Relaxed structures from a DFT study of Au on Si's site next to interstitial F in Si (Fd-3m)

They can include metastable forms, forms that only their symmetry keeps from distorting, and reference structures, such as a clean host or a free molecule. Many lattices were held, and may come from another functional. Learned potentials proposed many of the starting structures, and made any amorphous part.

A supercell with the defect (1 Au, 1 F and 215 Si atoms, charge +1, net moment 1 μB), relaxed in r2SCAN:
217
Lattice="16.3327 0 0 0 0 16.3327 0 -16.3327 0" pbc="T T T"
Si 11.574 -15.653 0.674
Si 0.703 -15.623 0.7
Si 6.136 -15.647 0.684
Si 3.408 -12.919 0.684
Si 8.849 -12.93 0.681
Si 14.291 -12.927 0.683
Si 0.673 -10.203 0.677
Si 6.124 -10.205 0.681
Si 11.565 -10.208 0.682
Si 3.403 -7.481 0.675
Si 8.846 -7.489 0.682
Si 14.253 -7.496 0.701
Si 6.128 -4.763 0.683
Si 11.56 -4.802 0.7
Si 3.431 -2.019 0.699
Si 8.852 -2.05 0.677
Si 0.741 -4.721 0.751
Si 14.335 -1.983 0.751
Si 4.769 -14.285 2.042
Si 10.209 -14.293 2.039
Si 15.658 -14.275 2.049
Si 2.042 -11.56 2.041
Si 7.485 -11.569 2.04
Si 12.929 -11.568 2.041
Si 15.649 -8.853 2.049
Si 4.762 -8.846 2.039
Si 10.207 -8.848 2.044
Si 7.486 -6.125 2.041
Si 4.78 -3.397 2.049
Si 10.203 -3.406 2.048
Si 7.495 -0.68 2.041
Si 2.084 -6.135 2.083
Si 12.926 -6.129 2.074
Si 15.68 -3.376 2.11
Si 2.054 -0.668 2.054
Si 12.92 -0.639 2.082
Si 8.852 -15.654 3.402
Si 3.412 -15.643 3.411
Si 14.306 -15.633 3.424
Si 0.684 -12.918 3.408
Si 6.127 -12.928 3.404
Si 11.57 -12.933 3.399
Si 3.401 -10.203 3.403
Si 8.844 -10.211 3.402
Si 14.286 -10.211 3.408
Si 0.675 -7.483 3.405
Si 6.121 -7.485 3.399
Si 11.56 -7.494 3.42
Si 8.844 -4.769 3.408
Si 14.294 -4.761 3.42
Si 3.423 -4.749 3.424
Si 0.708 -2.015 3.447
Si 6.137 -2.038 3.408
Si 11.572 -2.047 3.405
Si 2.044 -14.284 4.767
Si 7.488 -14.293 4.763
Si 12.927 -14.287 4.768
Si 4.762 -11.567 4.763
Si 10.205 -11.576 4.758
Si 15.652 -11.564 4.767
Si 7.479 -8.85 4.758
Si 12.928 -8.853 4.771
Si 2.04 -8.846 4.765
Si 4.768 -6.127 4.768
Si 10.202 -6.126 4.771
Si 15.654 -6.125 4.774
Si 2.057 -3.397 4.787
Si 7.491 -3.402 4.767
Si 12.93 -3.401 4.773
Si 4.771 -0.678 4.767
Si 10.21 -0.682 4.765
Si 15.658 -0.665 4.787
Si 6.129 -15.652 6.127
Si 11.571 -15.657 6.125
Si 0.687 -15.64 6.138
Si 3.403 -12.926 6.128
Si 8.847 -12.935 6.124
Si 14.295 -12.935 6.119
Si 0.679 -10.204 6.127
Si 6.12 -10.208 6.125
Si 11.565 -10.221 6.12
Si 3.398 -7.484 6.125
Si 8.833 -7.49 6.12
Si 14.29 -7.49 6.127
Si 0.684 -4.763 6.13
Si 6.12 -4.76 6.118
Si 11.565 -4.765 6.127
Si 3.415 -2.035 6.138
Si 8.851 -2.043 6.127
Si 14.292 -2.039 6.13
Si 4.764 -14.291 7.486
Si 10.207 -14.299 7.484
Si 15.654 -14.282 7.489
Si 2.04 -11.565 7.486
Si 7.482 -11.573 7.482
Si 12.925 -11.592 7.469
Si 10.195 -8.86 7.468
Si 4.757 -8.848 7.484
Si 15.651 -8.847 7.489
Si 2.042 -6.124 7.49
Si 7.463 -6.129 7.469
Si 12.926 -6.129 7.481
Si 4.773 -3.401 7.489
Si 10.208 -3.404 7.489
Si 15.654 -3.401 7.485
Si 2.046 -0.676 7.491
Si 7.49 -0.682 7.486
Si 12.931 -0.681 7.49
Si 8.849 -15.658 8.848
Si 14.293 -15.647 8.842
Si 0.68 -12.923 8.85
Si 6.123 -12.932 8.847
Si 11.568 -12.944 8.844
Si 3.397 -10.206 8.848
Si 8.84 -10.215 8.843
Si 14.29 -10.242 8.815
Si 6.112 -7.486 8.844
Si 11.553 -7.502 8.818
Si 3.408 -4.762 8.842
Si 8.812 -4.765 8.814
Si 14.288 -4.767 8.837
Si 0.681 -2.041 8.847
Si 6.131 -2.042 8.85
Si 3.405 -15.65 8.851
Si 0.678 -7.482 8.852
Si 11.572 -2.044 8.852
Si 12.899 -8.909 10.145
Si 10.145 -6.156 10.143
Si 2.042 -14.286 10.205
Si 7.485 -14.297 10.205
Si 12.933 -14.296 10.209
Si 4.758 -11.57 10.205
Si 10.198 -11.588 10.197
Si 15.65 -11.567 10.21
Si 7.467 -8.857 10.197
Si 2.037 -8.843 10.212
Si 4.759 -6.122 10.209
Si 15.635 -6.126 10.206
Si 2.046 -3.402 10.2
Si 7.488 -3.405 10.21
Si 12.929 -3.42 10.206
Si 4.769 -0.68 10.205
Si 10.212 -0.685 10.212
Si 15.653 -0.676 10.199
Si 14.266 -7.57 11.479
Si 11.483 -4.788 11.476
Si 6.128 -15.654 11.569
Si 11.572 -15.657 11.572
Si 0.68 -15.647 11.566
Si 3.4 -12.927 11.569
Si 8.841 -12.941 11.568
Si 14.291 -12.932 11.568
Si 0.675 -10.202 11.573
Si 6.114 -10.213 11.568
Si 11.554 -10.235 11.556
Si 3.398 -7.483 11.572
Si 8.821 -7.501 11.556
Si 0.688 -4.771 11.562
Si 6.123 -4.764 11.568
Si 3.408 -2.042 11.566
Si 8.853 -2.047 11.573
Si 14.283 -2.034 11.561
Si 12.701 -6.352 12.701
Si 15.802 -3.252 12.85
Si 4.78 -14.275 12.923
Si 10.211 -14.295 12.93
Si 15.657 -14.287 12.929
Si 2.038 -11.564 12.929
Si 7.473 -11.582 12.924
Si 12.925 -11.575 12.926
Si 10.148 -8.908 12.902
Si 4.76 -8.844 12.93
Si 15.625 -8.846 12.923
Si 2.045 -6.111 12.935
Si 7.48 -6.13 12.925
Si 4.769 -3.398 12.929
Si 10.209 -3.43 12.922
Si 7.49 -0.684 12.929
Si 12.944 -0.678 12.934
Si 2.105 -0.618 12.912
F 13.632 -5.411 13.633
Si 8.859 -15.664 14.288
Si 3.438 -15.616 14.297
Si 14.298 -15.644 14.295
Si 0.682 -12.927 14.292
Si 6.127 -12.928 14.291
Si 11.566 -12.932 14.292
Si 3.39 -10.196 14.288
Si 8.816 -10.238 14.292
Si 14.285 -10.216 14.289
Si 11.483 -7.572 14.27
Si 0.644 -7.451 14.269
Si 6.123 -7.488 14.292
Si 3.411 -4.757 14.295
Si 8.839 -4.77 14.289
Si 11.604 -2.078 14.269
Si 0.769 -1.953 14.303
Si 6.128 -2.04 14.292
Au 15.111 -3.943 15.097
Si 12.917 -8.855 15.635
Si 10.2 -6.137 15.635
Si 2.054 -14.275 15.652
Si 7.496 -14.293 15.653
Si 12.933 -14.286 15.652
Si 4.762 -11.558 15.653
Si 10.206 -11.57 15.651
Si 15.651 -11.569 15.651
Si 2.019 -8.827 15.652
Si 7.484 -8.848 15.651
Si 4.769 -6.122 15.652
Si 2.087 -3.374 15.664
Si 7.486 -3.404 15.65
Si 4.78 -0.668 15.652
Si 10.228 -0.702 15.652
Si 15.681 -0.635 15.664
Si 15.737 -6.178 15.815
Si 12.877 -3.318 15.814

A supercell with the defect (1 Au, 1 F and 63 Si atoms, charge +1, net moment 1 μB), relaxed in r2SCAN:
65
Lattice="10.8884 0 0 0 0 10.8885 0 -10.8885 0" pbc="T T T"
Si 0.692 -10.181 0.698
Si 6.129 -10.208 0.671
Si 3.405 -7.482 0.671
Si 8.813 -7.491 0.697
Si 6.122 -4.798 0.697
Si 0.729 -4.724 0.746
Si 3.429 -2.031 0.697
Si 8.891 -1.993 0.748
Si 4.755 -8.857 2.027
Si 10.203 -8.836 2.044
Si 4.775 -3.407 2.043
Si 2.049 -0.674 2.049
Si 2.066 -6.143 2.063
Si 7.483 -6.129 2.066
Si 10.236 -3.378 2.112
Si 7.468 -0.655 2.065
Si 3.403 -10.21 3.408
Si 8.857 -10.216 3.393
Si 0.668 -7.478 3.408
Si 6.107 -7.505 3.389
Si 3.392 -4.753 3.388
Si 8.847 -4.765 3.411
Si 6.134 -2.056 3.408
Si 0.705 -2.018 3.449
Si 7.459 -8.892 4.723
Si 4.711 -6.155 4.714
Si 2.025 -8.851 4.759
Si 10.197 -6.121 4.772
Si 2.059 -3.403 4.772
Si 7.488 -3.417 4.771
Si 4.763 -0.697 4.76
Si 10.205 -0.666 4.773
Si 6.045 -4.785 6.041
Si 0.668 -10.198 6.136
Si 6.116 -10.234 6.123
Si 8.831 -7.555 6.054
Si 3.378 -7.498 6.121
Si 0.694 -4.77 6.12
Si 3.416 -2.053 6.136
Si 8.841 -2.033 6.121
Si 7.272 -6.33 7.273
Si 10.357 -3.256 7.388
Si 4.725 -8.887 7.463
Si 10.189 -8.839 7.487
Si 2.046 -6.113 7.486
Si 4.774 -3.425 7.485
Si 7.5 -0.679 7.487
Si 2.074 -0.65 7.463
F 8.181 -5.358 8.195
Si 3.399 -10.212 8.847
Si 6.054 -7.558 8.832
Si 0.651 -7.448 8.824
Si 6.165 -2.075 8.824
Si 8.847 -10.206 8.852
Si 3.406 -4.765 8.851
Si 0.75 -1.973 8.868
Au 9.693 -3.921 9.661
Si 2.033 -8.826 10.206
Si 7.479 -8.847 10.192
Si 4.765 -6.132 10.191
Si 2.084 -3.383 10.22
Si 4.785 -0.691 10.205
Si 10.23 -0.638 10.22
Si 10.283 -6.172 10.355
Si 7.442 -3.326 10.357

A supercell with the defect (1 Au, 1 F and 63 Si atoms, charge +1, net moment 1 μB), relaxed in HSE06:
65
Lattice="10.8884 0 0 0 0 10.8885 0 -10.8885 0" pbc="T T T"
Si 0.691 -10.184 0.694
Si 6.127 -10.207 0.671
Si 3.404 -7.483 0.671
Si 8.807 -7.492 0.697
Si 6.12 -4.803 0.697
Si 3.426 -2.031 0.694
Si 0.734 -4.723 0.75
Si 8.889 -1.989 0.75
Si 4.755 -8.856 2.027
Si 10.202 -8.836 2.039
Si 4.775 -3.408 2.038
Si 2.049 -0.673 2.046
Si 2.071 -6.144 2.065
Si 7.481 -6.13 2.067
Si 10.234 -3.378 2.108
Si 7.467 -0.652 2.065
Si 3.402 -10.209 3.407
Si 8.857 -10.211 3.392
Si 0.666 -7.479 3.404
Si 6.104 -7.506 3.392
Si 3.399 -4.753 3.392
Si 8.846 -4.765 3.41
Si 6.132 -2.056 3.404
Si 0.704 -2.018 3.445
Si 7.459 -8.89 4.724
Si 4.719 -6.151 4.723
Si 2.025 -8.849 4.755
Si 10.198 -6.122 4.768
Si 2.06 -3.403 4.768
Si 7.488 -3.414 4.767
Si 4.763 -0.697 4.755
Si 10.207 -0.662 4.768
Si 0.669 -10.196 6.134
Si 6.114 -10.235 6.12
Si 8.831 -7.551 6.055
Si 3.376 -7.497 6.119
Si 0.697 -4.77 6.114
Si 6.058 -4.781 6.053
Si 3.416 -2.053 6.134
Si 8.84 -2.025 6.112
Si 7.276 -6.333 7.289
Si 10.36 -3.249 7.373
Si 4.717 -8.893 7.457
Si 10.189 -8.837 7.485
Si 2.046 -6.112 7.484
Si 4.774 -3.422 7.485
Si 7.499 -0.677 7.484
Si 2.076 -0.647 7.458
F 8.179 -5.416 8.269
Si 3.397 -10.214 8.848
Si 8.845 -10.205 8.85
Si 6.041 -7.569 8.828
Si 0.649 -7.445 8.824
Si 3.406 -4.765 8.85
Si 6.166 -2.074 8.825
Si 0.751 -1.97 8.858
Au 9.715 -3.899 9.671
Si 2.031 -8.824 10.205
Si 7.476 -8.848 10.189
Si 4.764 -6.135 10.189
Si 2.081 -3.382 10.214
Si 4.786 -0.691 10.205
Si 10.229 -0.64 10.214
Si 10.284 -6.17 10.362
Si 7.442 -3.326 10.361

A supercell with the defect (1 Au, 1 F and 63 Si atoms, charge +1, net moment 1 μB), relaxed in PBEsol:
65
Lattice="10.8884 0 0 0 0 10.8885 0 -10.8885 0" pbc="T T T"
Si 0.692 -10.183 0.695
Si 6.129 -10.209 0.668
Si 3.404 -7.483 0.669
Si 8.812 -7.491 0.691
Si 6.125 -4.8 0.69
Si 0.728 -4.72 0.745
Si 3.43 -2.032 0.694
Si 8.893 -1.993 0.747
Si 4.755 -8.859 2.025
Si 10.202 -8.836 2.038
Si 4.778 -3.41 2.036
Si 2.049 -0.676 2.046
Si 2.065 -6.147 2.062
Si 7.483 -6.13 2.062
Si 10.238 -3.375 2.115
Si 7.466 -0.654 2.065
Si 3.402 -10.21 3.405
Si 8.858 -10.214 3.394
Si 0.664 -7.478 3.405
Si 6.107 -7.505 3.386
Si 3.391 -4.75 3.386
Si 8.846 -4.766 3.408
Si 6.135 -2.059 3.405
Si 0.707 -2.014 3.453
Si 7.458 -8.886 4.726
Si 4.712 -6.157 4.712
Si 2.023 -8.852 4.755
Si 10.198 -6.119 4.77
Si 2.056 -3.404 4.776
Si 7.49 -3.417 4.769
Si 4.762 -0.699 4.755
Si 10.204 -0.668 4.777
Si 6.049 -4.784 6.042
Si 0.666 -10.197 6.135
Si 6.116 -10.235 6.118
Si 3.377 -7.5 6.117
Si 8.834 -7.546 6.061
Si 0.691 -4.77 6.123
Si 3.417 -2.056 6.135
Si 8.842 -2.038 6.124
Si 7.272 -6.325 7.29
Si 10.34 -3.274 7.406
Si 4.72 -8.894 7.456
Si 10.191 -8.838 7.488
Si 2.05 -6.114 7.481
Si 4.776 -3.424 7.485
Si 7.5 -0.677 7.482
Si 2.074 -0.65 7.456
F 8.157 -5.355 8.267
Si 3.396 -10.215 8.847
Si 8.847 -10.208 8.85
Si 6.045 -7.569 8.831
Si 0.653 -7.446 8.821
Si 3.406 -4.767 8.849
Si 6.168 -2.073 8.82
Si 0.749 -1.975 8.86
Au 9.735 -3.885 9.703
Si 2.031 -8.825 10.204
Si 7.478 -8.849 10.189
Si 4.765 -6.134 10.189
Si 2.083 -3.383 10.215
Si 4.787 -0.693 10.202
Si 10.232 -0.641 10.215
Si 10.281 -6.168 10.344
Si 7.449 -3.33 10.345

A supercell with the defect (1 Au, 1 F and 63 Si atoms, charge +1, net moment 1 μB), relaxed in RPBE:
65
Lattice="10.8884 0 0 0 0 10.8885 0 -10.8885 0" pbc="T T T"
Si 0.693 -10.183 0.695
Si 6.128 -10.209 0.669
Si 3.405 -7.484 0.669
Si 8.809 -7.494 0.694
Si 6.122 -4.802 0.692
Si 3.43 -2.032 0.694
Si 0.737 -4.725 0.752
Si 8.89 -1.984 0.755
Si 4.755 -8.859 2.025
Si 10.202 -8.836 2.039
Si 4.778 -3.41 2.037
Si 2.049 -0.676 2.046
Si 2.071 -6.147 2.067
Si 7.483 -6.13 2.065
Si 10.237 -3.377 2.112
Si 7.465 -0.65 2.07
Si 3.402 -10.21 3.405
Si 8.858 -10.211 3.395
Si 0.665 -7.478 3.405
Si 6.106 -7.505 3.387
Si 8.846 -4.766 3.409
Si 3.394 -4.75 3.388
Si 6.134 -2.059 3.405
Si 0.706 -2.016 3.45
Si 7.457 -8.888 4.725
Si 4.711 -6.157 4.713
Si 2.022 -8.852 4.755
Si 10.197 -6.121 4.769
Si 2.058 -3.404 4.773
Si 7.488 -3.417 4.769
Si 4.762 -0.699 4.755
Si 10.204 -0.666 4.773
Si 6.046 -4.784 6.04
Si 0.666 -10.197 6.134
Si 6.115 -10.235 6.119
Si 3.375 -7.499 6.118
Si 8.833 -7.55 6.056
Si 0.694 -4.771 6.118
Si 3.417 -2.055 6.135
Si 8.839 -2.033 6.118
Si 7.264 -6.336 7.279
Si 10.358 -3.254 7.383
Si 4.717 -8.895 7.455
Si 10.189 -8.838 7.487
Si 2.047 -6.114 7.484
Si 4.775 -3.425 7.484
Si 7.499 -0.677 7.484
Si 2.078 -0.645 7.456
F 8.157 -5.368 8.259
Si 3.398 -10.214 8.849
Si 8.846 -10.207 8.85
Si 6.042 -7.572 8.83
Si 0.653 -7.45 8.822
Si 3.407 -4.766 8.849
Si 6.164 -2.072 8.822
Si 0.756 -1.968 8.857
Au 9.731 -3.891 9.692
Si 2.031 -8.825 10.204
Si 7.477 -8.85 10.189
Si 4.764 -6.135 10.188
Si 2.084 -3.383 10.215
Si 4.786 -0.693 10.202
Si 10.231 -0.64 10.215
Si 10.293 -6.181 10.361
Si 7.437 -3.316 10.361
